Relaxed point defects in MgAl2S4 (Pnma)

Each is one defect in a periodic cell, named by the atoms that it adds and removes. Nearby atoms may have rearranged, and its site needn't be the most stable one. Unless it was free, the lattice is the bulk crystal's, which may come from another functional.

Br in place of one S atom (Al32BrMg16S63, charge -1), relaxed in r2SCAN:
112
Lattice="0 -7.2327 -11.8494 0 7.2327 -11.8494 12.5517 -7.2327 0" pbc="T T T"
Al 1.062 -1.831 -21.274
Al 6.28 -3.62 -20.737
Al 11.488 -5.427 -20.203
S 7.335 -1.817 -19.471
S 7.203 -5.43 -19.377
S 4.295 -3.659 -19.324
S 4.33 0.009 -19.284
S 10.577 -7.221 -19.213
S 10.556 -3.667 -19.196
S 0.931 1.802 -19.14
S 1.07 -1.819 -19.045
Al 5.201 -5.433 -18.312
Mg 9.228 -5.424 -17.775
Mg 3.324 -1.839 -17.77
Al 0.004 -0.014 -17.794
Al 7.344 -1.793 -17.237
S 11.625 -9.065 -16.451
S 11.501 -5.422 -16.546
S 1.98 -0.037 -16.364
S 2.011 -3.566 -16.322
S 8.246 -7.26 -16.249
S 8.251 -3.577 -16.239
S 5.347 -1.812 -16.166
S 5.212 -5.423 -16.075
Al 1.061 -1.811 -15.356
Mg 9.602 -9.022 -14.841
Al 6.265 -7.227 -14.813
Mg 2.932 -5.407 -14.803
Al 6.272 -3.611 -14.813
Mg 9.588 -1.791 -14.805
Al 6.282 0.003 -14.807
Mg 2.946 1.816 -14.849
Al 11.467 -5.39 -14.32
S 7.331 -9.03 -13.551
S 7.198 -5.422 -13.459
S 7.325 -1.811 -13.534
S 4.288 -7.189 -13.376
S 4.295 -3.641 -13.373
S 4.3 0.051 -13.413
S 7.202 1.821 -13.444
S 4.293 3.592 -13.392
S 10.498 -10.887 -13.298
S 10.558 -7.18 -13.345
S 10.542 -3.623 -13.317
S 0.923 1.847 -13.285
S 0.894 -5.387 -13.18
S 10.552 0.036 -13.246
S 1.044 -1.81 -13.12
S 1.055 5.434 -13.092
Al 5.211 -5.419 -12.373
Al 5.206 1.819 -12.381
Al 12.433 -10.793 -11.905
Mg 9.25 -5.417 -11.864
Al 12.537 -3.608 -11.875
Mg 3.344 -1.737 -11.877
Al 0 0.055 -11.922
Al 12.541 -14.45 -11.832
Mg 3.328 -9.042 -11.846
Mg 9.203 1.794 -11.815
Al 7.364 -9.038 -11.314
Al 7.36 -1.816 -11.302
S 11.504 -5.375 -10.684
S 11.497 -12.634 -10.585
S 11.603 -9.034 -10.56
S 11.624 -1.797 -10.498
S 2.042 -0.011 -10.536
S 1.984 -7.274 -10.413
Br 2.067 -3.634 -10.412
S 1.994 3.652 -10.443
S 8.265 -10.813 -10.3
S 8.28 -7.263 -10.31
S 8.26 -3.602 -10.312
S 8.28 -0.054 -10.286
S 5.364 -9.038 -10.246
S 5.358 -1.812 -10.243
S 5.232 1.804 -10.151
S 5.234 -5.443 -10.14
Al 0.433 -0.717 -9.09
Mg 9.641 -9.01 -8.856
Al 6.311 -7.24 -8.884
Al 6.281 -3.628 -8.885
Al 6.292 -0.01 -8.888
Mg 2.919 1.791 -8.922
Mg 2.995 -5.537 -8.824
Mg 9.663 -1.937 -8.821
Al 11.707 -5.854 -8.431
S 7.35 -1.828 -7.624
S 7.218 -5.427 -7.531
S 10.681 -3.848 -7.46
S 4.299 -3.668 -7.463
S 4.308 0.019 -7.473
S 1.036 -1.803 -7.166
S 10.447 -7.278 -7.13
S 1.022 1.803 -7.141
Al 5.236 -5.424 -6.451
Al 12.549 -3.659 -5.964
Mg 3.299 -1.795 -5.95
Al 12.544 -10.825 -5.937
Mg 9.273 -5.401 -5.931
Al 0.002 -0.038 -5.851
Al 7.333 -1.809 -5.395
S 11.507 -5.429 -4.624
S 11.631 -9.072 -4.5
S 1.998 -3.584 -4.516
S 8.231 -7.25 -4.357
S 8.261 -3.577 -4.394
S 2.003 -0.047 -4.435
S 5.344 -1.805 -4.319
S 5.227 -5.414 -4.223
Al 1.086 -1.831 -3.471
Al 6.28 -3.609 -2.959
Al 11.458 -5.43 -2.417

Br in place of one S atom (Al80BrMg40S159, charge +1), relaxed in r2SCAN:
280
Lattice="-12.5517 -7.2327 11.8494 12.5517 -7.2327 11.8494 0 7.2327 17.7741" pbc="T T T"
Mg -2.955 -1.819 2.977
S 1.059 -1.809 4.661
Mg 3.319 -1.85 5.944
Al -0.003 -0.009 5.924
S -1.061 1.801 7.187
S -0.932 -1.806 7.277
S 1.979 -0.037 7.342
S 1.971 -3.589 7.355
S -4.297 -3.583 7.472
Al 1.06 -1.808 8.356
Al -6.275 -3.613 8.89
Al 6.269 -3.618 8.886
Mg -2.948 -1.812 8.902
Al -1.069 -5.425 9.422
Al -1.071 1.809 9.425
S 7.195 -5.427 10.241
S -5.232 -1.799 10.151
S -5.358 -5.42 10.253
S 4.289 -3.652 10.307
S 4.29 0.036 10.312
S -1.987 -3.652 10.43
S -1.988 0.035 10.428
S 0.926 -5.424 10.493
S 0.925 1.808 10.493
S 1.051 -1.808 10.586
Al -7.345 -5.431 11.329
Al 5.198 -5.428 11.313
Al 0.001 -7.231 11.848
Mg 3.324 -1.809 11.837
Al 12.536 -7.229 11.854
Mg 9.177 -5.455 11.873
Mg -3.323 -5.425 11.86
Al -0.002 -3.617 11.851
Al -0.003 -0.001 11.851
Al -0.001 3.615 11.851
Al -5.209 -1.808 12.383
S -1.056 -5.425 13.114
S -1.058 1.81 13.112
S -0.932 -1.808 13.205
S -10.565 -7.254 13.284
S 1.984 -7.268 13.267
S 1.981 -3.58 13.269
S 1.98 -0.033 13.268
S -4.28 -7.273 13.387
S 8.258 -7.277 13.397
S -4.303 -3.585 13.39
S 8.263 -3.58 13.387
S -4.298 -0.036 13.391
S 5.22 -5.427 13.545
S -7.212 -1.809 13.452
S 5.35 -1.805 13.451
S -7.338 -5.444 13.567
Al 1.064 -1.807 14.276
Mg -2.932 -9.047 14.82
Al -6.234 -7.25 14.814
Al 6.269 -7.235 14.812
Mg 2.943 -5.423 14.795
Al -6.272 -3.63 14.816
Al 6.267 -3.616 14.807
Mg -2.946 -1.806 14.825
Al -6.274 0.003 14.812
Al 6.272 0.004 14.81
Mg 2.944 1.808 14.798
Mg -9.517 -5.639 14.978
Al -1.064 -5.424 15.346
Al 11.477 -5.419 15.344
Al -1.069 1.812 15.345
S -5.199 -9.054 16.072
S 7.327 -9.042 16.076
S -5.23 -1.814 16.073
S 7.323 -1.808 16.073
S 4.29 -7.195 16.231
S -5.32 -5.428 16.163
S 7.203 -5.422 16.16
S 4.288 -3.647 16.224
S 4.291 0.038 16.229
S -8.178 -7.257 16.308
S 10.568 -7.194 16.342
S -8.249 -3.69 16.253
S -1.977 -7.199 16.355
S -11.626 -5.421 16.414
S 0.929 -5.423 16.42
S -1.982 -3.649 16.351
S 10.577 -3.645 16.355
S -1.986 0.04 16.354
S 0.925 1.817 16.416
S -1.984 3.587 16.354
S 1.06 -9.041 16.513
S 1.053 -1.801 16.508
S 1.054 5.448 16.517
Al 5.207 -5.418 17.229
Al 5.208 1.81 17.239
Al -7.287 -5.434 17.271
Mg 3.335 -9.038 17.758
Al 0.002 -7.23 17.77
Mg -3.314 -5.417 17.787
Mg 9.212 -5.424 17.784
Al -0.002 -3.607 17.767
Mg -9.197 -1.811 17.775
Mg 3.328 -1.8 17.756
Al -0.002 0.008 17.772
Mg -3.33 1.809 17.786
Al -0.002 3.621 17.772
Al -5.223 -9.043 18.303
Al 7.341 -9.046 18.307
Al -5.206 -1.808 18.31
Al 7.345 -1.804 18.306
S -1.052 -5.422 19.036
S -1.057 1.817 19.038
S -0.925 -9.043 19.135
S -0.93 -1.803 19.128
S -0.93 5.44 19.132
S 1.983 -10.816 19.195
S 1.98 -7.272 19.206
S -10.572 -3.582 19.19
S 1.981 -3.571 19.186
S 1.981 -0.028 19.191
S 1.981 3.66 19.193
S -4.302 -10.813 19.307
S -4.312 -7.257 19.301
S 8.265 -7.27 19.309
S -4.291 -3.581 19.318
S 8.264 -3.577 19.311
S -4.295 -0.033 19.315
S -4.296 3.648 19.316
S -7.209 -9.045 19.388
S 5.349 -9.038 19.386
S -7.2 -1.809 19.385
S 5.351 -1.803 19.374
S -7.328 -5.424 19.491
S 5.228 -5.414 19.461
S 5.22 1.809 19.471
Al 1.067 -9.048 20.199
Al 1.064 -1.798 20.198
Al 1.063 5.425 20.205
Mg -2.981 -8.998 20.694
Al -6.283 -7.234 20.747
Al 6.295 -7.217 20.713
Mg -9.61 -5.429 20.731
Mg 2.947 -5.39 20.695
Al -6.27 -3.614 20.747
Al 6.28 -3.604 20.727
Mg -2.946 -1.801 20.747
Mg 9.602 -1.808 20.749
Al -6.275 0.003 20.74
Al 6.275 0.002 20.733
Mg 2.946 1.809 20.725
Al -1.099 -12.692 21.242
Al -1.072 -5.417 21.262
Al -1.069 1.81 21.271
S -5.22 -9.039 21.998
S -5.218 -1.806 22.002
S 7.332 -1.805 21.998
S 4.295 -7.149 22.114
S -5.346 -5.426 22.099
S 7.209 -5.416 22.084
S 4.293 -3.635 22.147
S -5.352 1.811 22.096
S 7.203 1.805 22.089
S -2.103 -10.907 22.192
S 4.276 -10.882 22.179
S -8.259 -3.65 22.159
S -8.259 0.036 22.161
S 4.292 0.035 22.152
S 4.295 3.579 22.157
S -1.981 -7.203 22.269
S 0.93 -5.424 22.33
S -1.985 -3.653 22.28
S 10.569 -3.648 22.278
S -1.985 0.037 22.279
S 0.926 1.811 22.343
S -1.984 3.584 22.28
S 0.886 -12.611 22.354
S 1.054 -1.809 22.431
S 1.051 -9.075 22.458
Al -7.345 -5.423 23.167
Al 5.221 -5.391 23.159
Al -7.346 1.811 23.167
Al 5.208 1.804 23.163
Al -0.234 -10.82 23.527
Mg 3.436 -8.922 23.586
Al -0.007 -7.208 23.658
Mg -3.337 -5.417 23.715
Mg 9.225 -5.423 23.71
Al -0.003 -3.608 23.695
Mg -9.22 -1.808 23.69
Mg 3.328 -1.798 23.684
Al -0.002 0.001 23.697
Mg -3.332 1.808 23.712
Al -0.005 3.612 23.702
Al -5.21 -9.037 24.23
Al -5.21 -1.804 24.235
Al 7.34 -1.807 24.231
S -1.052 -12.62 24.95
S -0.924 -9.071 25.03
S -1.051 -5.436 24.959
S -1.059 1.805 24.963
S 1.998 -7.273 25.087
S -10.572 -3.577 25.124
S 1.98 -3.585 25.113
S -0.93 -1.812 25.053
S 11.622 -1.807 25.055
S -10.576 -0.028 25.124
S 1.98 -0.037 25.117
Br 2.091 -10.848 25.228
S -4.285 -7.27 25.242
S -4.292 -3.577 25.244
S 8.252 -3.586 25.236
S -4.298 -0.03 25.244
S 8.257 -0.036 25.242
S -7.205 -1.803 25.308
S 5.346 -1.809 25.303
S -7.331 -5.421 25.398
S 5.214 -5.426 25.39
S -7.337 1.817 25.404
S 5.216 1.806 25.396
Al -11.488 -1.804 26.129
Al 1.065 -1.809 26.125
Al 0.992 -8.901 26.179
Mg -2.979 -9.046 26.689
Mg 2.956 -5.399 26.657
Al -6.277 -3.614 26.662
Al 6.275 -3.614 26.661
Mg -2.95 -1.802 26.674
Mg 9.596 -1.821 26.665
Al -6.28 0.004 26.661
Al 6.269 -0.002 26.659
Mg 2.944 1.802 26.652
Al -1.067 -5.422 27.195
S -5.226 -1.803 27.926
S 7.33 -1.808 27.924
S -5.348 -5.424 28.016
S 7.201 -5.427 28.014
S 4.289 -7.199 28.075
S 4.295 -3.65 28.082
S -8.26 -3.649 28.081
S -8.275 0.045 28.085
S 4.287 0.03 28.079
S -1.968 -7.21 28.191
S -1.982 -3.655 28.2
S -1.984 0.034 28.203
S 10.556 0.026 28.213
S 0.93 -5.428 28.262
S 1.069 -9.049 28.366
S 1.055 -1.811 28.357
Al 5.208 -5.425 29.09
Al 0.002 -7.224 29.635
Mg -3.334 -5.425 29.633
Al 0.001 -3.612 29.624
Mg -9.216 -1.813 29.614
Mg 3.327 -1.808 29.611
Al -0.013 -10.86 29.652
Al -5.205 -1.813 30.156
Al 7.338 -1.815 30.156
S -1.056 -5.427 30.881
S -0.926 -9.037 30.979
S 1.986 -7.269 31.04
S 1.982 -3.584 31.043
S -0.924 -1.808 30.979
S -4.288 -7.266 31.162
S -4.29 -3.584 31.163
S -7.198 -1.804 31.236
S 5.345 -1.81 31.23
S 5.217 -5.427 31.322
Al 1.07 -9.039 32.054
Al 1.071 -1.808 32.051
Mg 2.949 -5.423 32.575
Al -6.273 -3.622 32.584
Al 6.272 -3.617 32.586
Al -1.065 -5.428 33.117
S 4.29 -3.65 34.006
S -1.981 -7.201 34.122
S -1.978 -3.655 34.127
S 0.929 -5.427 34.19
S 1.059 -9.042 34.285
Al 0 -7.24 35.54
Al 0.002 -3.616 35.537
Mg -3.337 -5.429 35.551
S -1.06 -5.43 36.8
Mg 2.942 -5.423 38.492

Br in place of one S atom (Al80BrMg40S159, atomic moments summing to 0.4 μB), relaxed in r2SCAN:
280
Lattice="-12.5517 -7.2327 11.8494 12.5517 -7.2327 11.8494 0 7.2327 17.7741" pbc="T T T"
Mg -2.949 -1.809 2.978
S 1.057 -1.809 4.662
Al -0.004 -3.617 5.926
Mg 3.323 -1.828 5.926
Al 0 0.002 5.924
S -1.059 1.803 7.193
S 1.977 -3.585 7.348
S -0.929 -1.807 7.279
S 1.983 -0.038 7.344
S -4.295 -3.585 7.47
Al 1.064 -1.809 8.352
Al -6.276 -3.616 8.892
Al 6.272 -3.618 8.885
Mg -2.945 -1.813 8.9
Al -1.069 -5.436 9.42
Al -1.071 1.808 9.426
S 7.199 -5.425 10.242
S -5.22 -1.807 10.151
S -5.351 -5.425 10.252
S 4.289 -3.654 10.304
S 4.289 0.036 10.306
S -1.985 -3.661 10.427
S -1.985 0.031 10.431
S 0.925 -5.431 10.491
S 0.926 1.807 10.495
S 1.054 -1.812 10.583
Al -7.346 -5.424 11.324
Al 5.203 -5.427 11.312
Al -0.002 -3.623 11.846
Mg 3.327 -1.809 11.833
Al -0.001 -0.004 11.848
Mg -3.326 -5.432 11.86
Mg 9.203 -5.434 11.868
Al -0.001 3.612 11.858
Al -5.205 -1.811 12.384
S -1.055 -5.433 13.107
S -1.055 1.804 13.117
S -0.93 -1.812 13.201
S -10.565 -7.274 13.279
S 1.978 -7.273 13.266
S 1.98 -3.584 13.265
S 1.981 -0.036 13.267
S -4.28 -7.278 13.388
S 8.258 -7.271 13.394
S -4.293 -3.586 13.39
S 8.247 -3.584 13.387
S -4.289 -0.038 13.392
S 5.215 -5.429 13.545
S -7.2 -1.811 13.456
S 5.342 -1.807 13.452
S -7.32 -5.444 13.558
Al 1.065 -1.81 14.27
Al -6.248 -7.245 14.812
Al 6.272 -7.236 14.811
Mg 2.942 -5.43 14.792
Al -6.273 -3.625 14.815
Al 6.266 -3.617 14.809
Mg -2.945 -1.808 14.821
Al -6.272 -0.001 14.814
Al 6.272 0.003 14.808
Mg 2.946 1.808 14.801
Mg -9.554 -5.54 14.884
Al -1.065 -5.429 15.338
Al -1.067 1.811 15.347
Al 11.487 -5.412 15.352
S -5.206 -9.052 16.071
S 7.33 -9.043 16.077
S -5.218 -1.813 16.074
S 7.318 -1.81 16.074
S 4.29 -7.2 16.229
S -5.33 -5.431 16.166
S 7.2 -5.426 16.163
S -8.25 -3.671 16.24
S 4.285 -3.654 16.224
S 4.289 0.038 16.23
S -8.218 -7.227 16.265
S -1.979 -7.202 16.345
S 10.572 -7.195 16.348
S -1.979 -3.65 16.338
S -11.623 -5.422 16.421
S 0.93 -5.426 16.409
S 10.559 -3.652 16.362
S -1.983 0.038 16.353
S 0.927 1.814 16.417
S -1.981 3.585 16.355
S 1.056 -9.045 16.507
S 1.056 -1.802 16.501
S 1.056 5.437 16.519
Al 5.206 -5.424 17.232
Al 5.212 1.808 17.239
Al -7.314 -5.427 17.253
Mg 3.33 -9.041 17.76
Al 0.002 -7.236 17.764
Mg -3.322 -5.42 17.779
Mg 9.219 -5.426 17.785
Al 0.002 -3.61 17.758
Mg -9.217 -1.796 17.758
Mg 3.331 -1.805 17.755
Al 0 0.005 17.771
Mg -3.33 1.809 17.787
Al -0.001 3.62 17.774
Al -5.217 -9.044 18.303
Al 7.342 -9.046 18.309
Al -5.209 -1.808 18.308
Al 7.347 -1.803 18.308
S -1.055 -5.416 19.011
S -1.056 1.814 19.038
S -0.927 -9.044 19.128
S -0.928 -1.803 19.12
S -0.929 5.431 19.132
S 1.985 -10.816 19.196
S 1.98 -7.272 19.194
S -10.566 -3.585 19.185
S 1.985 -3.574 19.177
S 1.984 -0.029 19.186
S 1.982 3.65 19.193
S -4.298 -10.814 19.311
S -4.304 -7.263 19.301
S 8.261 -7.272 19.313
S -4.293 -3.581 19.313
S 8.259 -3.58 19.315
S -4.293 -0.034 19.316
S -4.291 3.651 19.319
S -7.207 -9.046 19.381
S 5.349 -9.042 19.382
S -7.202 -1.807 19.382
S 5.348 -1.808 19.375
S -7.329 -5.424 19.48
S 5.225 -5.423 19.463
S 5.218 1.809 19.471
Al 1.066 -9.046 20.201
Al 1.067 -1.803 20.191
Al 1.064 5.418 20.205
Mg 2.945 -12.651 20.734
Mg -2.963 -9.022 20.72
Al -6.279 -7.233 20.737
Al 6.285 -7.228 20.728
Mg -9.608 -5.424 20.722
Mg 2.951 -5.41 20.702
Al -6.273 -3.613 20.74
Al 6.278 -3.612 20.73
Mg -2.949 -1.799 20.742
Al -6.277 0 20.74
Al 6.276 -0.002 20.733
Mg 2.946 1.807 20.724
Mg 9.597 -1.806 20.761
Al -1.082 -5.396 21.239
Al -1.083 -12.664 21.266
Al -1.07 1.813 21.271
S -5.224 -9.04 21.996
S -5.221 -1.804 22.003
S 7.329 -1.809 22.004
S 4.296 -7.182 22.138
S -5.351 -5.425 22.092
S 7.208 -5.422 22.087
S 4.295 -3.644 22.148
S -5.347 1.809 22.095
S 7.203 1.807 22.092
S 4.292 -10.877 22.17
S -1.991 -7.182 22.227
S -8.26 -3.649 22.159
S -8.255 0.036 22.169
S 4.293 0.035 22.153
S 4.294 3.58 22.155
S 0.905 -12.631 22.349
S -2.033 -10.886 22.25
S 0.923 -5.398 22.286
S 10.566 -3.655 22.289
S -1.994 -3.633 22.259
S -1.986 0.041 22.275
S 0.925 1.812 22.341
S -1.985 3.585 22.281
S 1.057 -9.053 22.444
S 1.057 -1.797 22.422
Al -7.345 -5.424 23.164
Al 5.214 -5.411 23.158
Al -7.338 1.809 23.172
Al 5.208 1.806 23.162
Al -0.104 -10.815 23.647
Al -0.004 -7.195 23.614
Al -0.005 -14.454 23.706
Mg 3.36 -8.972 23.674
Mg -3.328 -5.421 23.701
Mg 9.223 -5.425 23.713
Al -0.002 -3.604 23.68
Mg -9.217 -1.809 23.698
Mg 3.327 -1.803 23.684
Al -0.002 0.001 23.696
Mg -3.331 1.802 23.716
Al -5.214 -9.037 24.23
Al -5.204 -1.806 24.238
Al 7.344 -1.809 24.236
S -1.051 -5.415 24.911
S -1.055 -12.635 24.963
S -0.964 -9.027 25.008
S 2.008 -7.235 25.047
S -0.929 -1.803 25.045
S -1.058 1.808 24.961
S -10.57 -3.581 25.132
S 1.985 -3.571 25.103
S 11.625 -1.809 25.065
S -10.57 -0.032 25.132
S 1.98 -0.03 25.115
Br 2.042 -10.851 25.154
S -4.303 -7.264 25.238
S -4.297 -3.586 25.238
S 8.263 -3.581 25.244
S 8.259 -0.034 25.243
S -7.2 -1.806 25.312
S 5.349 -1.808 25.305
S -4.283 -0.042 25.253
S -7.339 -5.422 25.396
S 5.232 -5.422 25.389
S -7.331 1.81 25.406
S 5.218 1.807 25.395
Al -11.485 -1.806 26.135
Al 1.065 -1.809 26.12
Al 0.484 -8.07 26.455
Mg 2.954 -5.408 26.619
Mg 2.943 1.801 26.648
Mg -2.971 -9.046 26.668
Al -6.273 -3.621 26.661
Al 6.28 -3.616 26.663
Mg -2.923 -1.864 26.69
Mg 9.602 -1.809 26.674
Al -6.268 0 26.664
Al 6.273 -0.001 26.661
Al -0.961 -5.615 27.158
S -5.212 -1.814 27.926
S 7.333 -1.807 27.927
S -5.348 -5.428 28.016
S 7.207 -5.425 28.019
S 4.299 -7.199 28.072
S -1.919 -3.757 28.141
S -8.258 -3.651 28.083
S 4.299 -3.651 28.077
S -8.26 0.037 28.087
S 4.291 0.031 28.08
S -1.981 0.02 28.199
S 10.563 0.035 28.212
S -2.014 -7.261 28.282
S 0.984 -5.453 28.321
S 1.055 -9.041 28.389
S 1.063 -1.817 28.352
Al 5.207 -5.427 29.087
Al -0.021 -10.841 29.638
Mg -3.307 -5.425 29.622
Al 0.004 -3.642 29.605
Mg -9.218 -1.812 29.614
Mg 3.327 -1.815 29.61
Al 0.001 -0.016 29.616
Al 0.021 -7.268 29.699
Al -5.201 -1.817 30.156
Al 7.342 -1.812 30.159
S -1.047 -5.439 30.901
S -0.928 -9.062 31.037
S -0.927 -1.826 30.966
S 2.004 -7.279 31.097
S 1.991 -3.582 31.052
S -4.3 -7.262 31.171
S -4.286 -3.589 31.16
S -7.195 -1.81 31.23
S 5.348 -1.811 31.23
S 5.221 -5.427 31.323
Al 1.064 -1.816 32.046
Al 1.082 -9.06 32.077
Mg 2.951 -5.42 32.587
Al -6.271 -3.623 32.582
Al 6.275 -3.619 32.586
Mg -2.933 -1.82 32.59
Al -1.063 -5.433 33.127
S 4.297 -3.652 34.014
S -1.982 -7.202 34.141
S -1.982 -3.656 34.13
S 0.93 -5.428 34.205
S 1.061 -9.049 34.308
Al 0.001 -3.618 35.546
Al 0 -7.234 35.558
Mg -3.331 -5.427 35.558
S -1.06 -5.424 36.815

Br in place of one S atom (Al32BrMg16S63, charge +1), relaxed in HSE06:
112
Lattice="0 -7.2327 -11.8494 0 7.2327 -11.8494 12.5517 -7.2327 0" pbc="T T T"
Al 1.065 -1.814 -21.268
Al 6.281 -3.624 -20.736
Al 11.486 -5.427 -20.208
S 7.347 -1.828 -19.472
S 7.199 -5.432 -19.387
S 4.301 -3.657 -19.316
S 10.575 -7.198 -19.201
S 10.585 -3.654 -19.193
S 4.381 -0.022 -19.246
S 0.928 1.8 -19.128
S 1.065 -1.809 -19.032
Al 5.213 -5.43 -18.304
Mg 9.219 -5.422 -17.77
Al 12.541 -3.628 -17.756
Mg 3.331 -1.844 -17.754
Al 0 -0.009 -17.775
Al 7.347 -1.818 -17.236
S 11.495 -5.431 -16.52
S 11.625 -9.045 -16.423
S 1.974 -3.587 -16.351
S 1.978 -0.044 -16.348
S 8.238 -7.257 -16.246
S 8.262 -3.586 -16.222
S 5.36 -1.812 -16.151
S 5.216 -5.416 -16.066
Al 1.06 -1.815 -15.346
Mg 9.57 -8.996 -14.854
Al 6.262 -7.223 -14.813
Mg 2.944 -5.422 -14.823
Al 6.28 -3.615 -14.807
Mg 9.599 -1.821 -14.802
Al 6.3 0.01 -14.825
Mg 2.949 1.833 -14.849
Al 11.486 -5.416 -14.287
S 7.324 -9.028 -13.559
S 7.194 -5.423 -13.453
S 7.324 -1.804 -13.55
S 7.205 1.814 -13.462
S 4.279 -7.185 -13.393
S 4.284 -3.652 -13.372
S 4.299 0.083 -13.433
S 4.296 3.597 -13.402
S 10.46 -10.907 -13.349
S 10.577 -7.197 -13.281
S 10.573 -3.653 -13.264
S 10.56 0.027 -13.259
S 0.883 -5.382 -13.191
S 0.93 1.815 -13.216
S 1.049 -1.84 -13.089
S 1.055 5.442 -13.106
Al 5.21 -5.431 -12.369
Al 5.219 1.839 -12.387
Al 12.33 -10.82 -12.013
Mg 3.433 -1.691 -11.963
Mg 3.338 -9.037 -11.859
Al 12.549 -7.208 -11.89
Al 0.002 3.625 -11.853
Mg 9.223 -5.422 -11.839
Al 12.539 0.002 -11.846
Mg 9.187 1.775 -11.824
Al 7.345 -9.047 -11.323
Al 7.341 -1.814 -11.316
S 11.503 -12.626 -10.605
S 11.509 -5.43 -10.597
S 11.631 -9.068 -10.524
S 11.627 -1.801 -10.494
S 1.996 -0.044 -10.461
S 1.985 -7.264 -10.417
S 1.983 3.654 -10.439
S 8.262 -10.819 -10.311
S 8.28 -7.285 -10.311
Br 2.085 -3.617 -10.327
S 8.251 -3.587 -10.307
S 8.254 -0.047 -10.297
S 5.362 -9.043 -10.233
S 5.343 -1.812 -10.247
S 5.223 1.806 -10.153
S 5.222 -5.45 -10.129
Al 0.99 -1.67 -9.37
Mg 9.59 -9.057 -8.863
Al 6.322 -7.253 -8.887
Al 6.277 -3.633 -8.888
Mg 9.598 -1.815 -8.873
Al 6.272 -0.004 -8.886
Mg 2.962 1.832 -8.889
Mg 3.037 -5.644 -8.726
Al 11.494 -5.422 -8.359
S 7.316 -1.816 -7.637
S 7.234 -5.434 -7.547
S 4.305 -3.695 -7.457
S 4.292 0.034 -7.475
S 10.595 -7.209 -7.36
S 10.579 -3.655 -7.347
S 0.932 1.804 -7.283
S 1.067 -1.812 -7.179
Al 5.272 -5.433 -6.436
Mg 9.23 -5.424 -5.919
Mg 3.352 -1.812 -5.934
Al 0.003 0.004 -5.917
Al 0.003 3.619 -5.936
Al 7.325 -1.803 -5.403
S 11.497 -5.43 -4.679
S 11.627 -9.042 -4.573
S 1.977 -3.571 -4.517
S 1.979 -0.033 -4.507
S 8.267 -7.273 -4.386
S 8.25 -3.57 -4.397
S 5.345 -1.8 -4.314
S 5.24 -5.416 -4.214
Al 1.064 -1.802 -3.493
Al 6.283 -3.603 -2.965
Al 11.455 -5.456 -2.455

Br in place of one S atom (Al32BrMg16S63, atomic moments summing to 0.4 μB), relaxed in HSE06:
112
Lattice="0 -7.2327 -11.8494 0 7.2327 -11.8494 12.5517 -7.2327 0" pbc="T T T"
Al 1.064 -1.819 -21.271
Al 6.277 -3.623 -20.736
Al 11.492 -5.426 -20.201
S 7.333 -1.82 -19.475
S 7.202 -5.431 -19.384
S 4.299 -3.661 -19.323
S 4.336 0.008 -19.284
S 10.58 -7.211 -19.203
S 10.566 -3.661 -19.194
S 0.929 1.802 -19.128
S 1.066 -1.821 -19.037
Al 5.21 -5.432 -18.309
Mg 9.222 -5.426 -17.77
Al 12.534 -3.609 -17.774
Mg 3.329 -1.834 -17.771
Al 0.004 -0.013 -17.787
Al 7.344 -1.81 -17.238
S 11.496 -5.425 -16.538
S 11.627 -9.061 -16.441
S 1.976 -0.047 -16.357
S 1.99 -3.583 -16.345
S 8.247 -7.265 -16.24
S 8.255 -3.581 -16.225
S 5.354 -1.812 -16.158
S 5.217 -5.422 -16.07
Al 1.059 -1.82 -15.351
Mg 9.595 -9.025 -14.834
Al 6.268 -7.227 -14.813
Mg 2.945 -5.413 -14.803
Al 6.275 -3.616 -14.809
Mg 9.593 -1.802 -14.792
Al 6.285 0.002 -14.812
Mg 2.949 1.817 -14.848
Al 11.471 -5.393 -14.309
S 7.328 -9.034 -13.557
S 7.197 -5.424 -13.458
S 7.325 -1.807 -13.545
S 7.203 1.812 -13.458
S 4.293 -7.189 -13.385
S 4.295 -3.645 -13.377
S 4.295 0.054 -13.411
S 4.296 3.587 -13.4
S 10.521 -10.885 -13.29
S 10.568 -7.18 -13.32
S 10.558 -3.639 -13.274
S 10.566 0.041 -13.253
S 0.919 1.837 -13.255
S 0.902 -5.392 -13.182
S 1.05 -1.816 -13.104
S 1.054 5.433 -13.096
Al 5.212 -5.423 -12.373
Al 5.212 1.82 -12.386
Al 12.449 -10.811 -11.899
Mg 3.331 -9.04 -11.855
Al 12.549 -7.197 -11.931
Al 12.548 -3.607 -11.859
Mg 3.361 -1.741 -11.878
Al 12.546 -14.454 -11.838
Mg 9.229 -5.425 -11.848
Mg 9.207 1.789 -11.824
Al 7.343 -9.044 -11.321
Al 7.35 -1.815 -11.309
S 11.501 -12.634 -10.59
S 11.505 -5.419 -10.634
S 11.589 -9.022 -10.546
S 11.627 -1.802 -10.497
S 2.009 -0.003 -10.506
S 1.982 -7.272 -10.42
Br 2.042 -3.61 -10.395
S 1.984 3.656 -10.444
S 8.253 -10.818 -10.308
S 8.263 -7.274 -10.31
S 8.257 -3.593 -10.306
S 8.271 -0.053 -10.29
S 5.357 -9.043 -10.237
S 5.357 -1.812 -10.238
S 5.237 1.803 -10.153
S 5.232 -5.44 -10.136
Al 0.485 -0.838 -9.095
Mg 9.591 -9.054 -8.885
Al 6.301 -7.242 -8.887
Al 6.281 -3.629 -8.884
Mg 9.632 -1.872 -8.851
Al 6.288 -0.009 -8.885
Mg 2.959 1.816 -8.93
Mg 3.001 -5.543 -8.817
Al 11.602 -5.622 -8.389
S 7.341 -1.823 -7.628
S 7.222 -5.434 -7.537
S 4.307 -3.675 -7.463
S 4.305 0.03 -7.479
S 10.641 -3.769 -7.407
S 10.545 -7.262 -7.267
S 1.056 -1.803 -7.156
S 0.987 1.778 -7.224
Al 5.245 -5.429 -6.448
Mg 9.25 -5.423 -5.923
Mg 3.336 -1.798 -5.944
Al 0.023 -0.036 -5.856
Al 0.005 3.59 -5.945
Al 7.336 -1.81 -5.395
S 11.507 -5.438 -4.654
S 11.625 -9.06 -4.526
S 1.985 -3.577 -4.529
S 1.997 -0.043 -4.456
S 8.251 -7.268 -4.374
S 8.26 -3.578 -4.389
S 5.35 -1.807 -4.315
S 5.232 -5.422 -4.218
Al 1.077 -1.825 -3.478
Al 6.281 -3.612 -2.962
Al 11.473 -5.428 -2.427
